Relaxed crystal structures

Cs2Mg2W3O12 (P213), relaxed in HSE06:
{"group": "P2_13", "cell": {"a": 10.984}, "sites": [["Cs", "4a", 0.0726, 0.0726, 0.0726], ["Cs", "4a", 0.2942, 0.2942, 0.2942], ["Mg", "4a", 0.5882, 0.5882, 0.5882], ["Mg", "4a", 0.8641, 0.8641, 0.8641], ["W", "12b", 0.05, 0.7233, 0.126], ["O", "12b", 0.0052, 0.0735, 0.3553], ["O", "12b", 0.0151, 0.9637, 0.8021], ["O", "12b", 0.0306, 0.802, 0.2652], ["O", "12b", 0.0792, 0.2045, 0.7244]]}

CuMgVO4 (Cmcm), relaxed in HSE06:
{"group": "Cmcm", "cell": {"a": 5.692, "b": 8.674, "c": 6.282}, "sites": [["Cu", "4c", 0, 0.3345, 0.25], ["Mg", "4a", 0, 0, 0], ["V", "4c", 0, 0.6452, 0.25], ["O", "8f", 0, 0.2398, 0.5358], ["O", "8g", 0.2492, 0.028, 0.25]]}

Mg4ZnO5 (Cmc21), relaxed in HSE06:
{"group": "Cmc2_1", "cell": {"a": 16.354, "b": 5.665, "c": 5.106}, "sites": [["Zn", "4a", 0, 0.3321, 0], ["Mg", "8b", 0.2, 0.3341, 0.0031], ["Mg", "8b", 0.4002, 0.3317, 0.0018], ["O", "4a", 0, 0.3326, 0.3912], ["O", "8b", 0.2001, 0.3332, 0.3917], ["O", "8b", 0.3992, 0.3354, 0.3898]]}
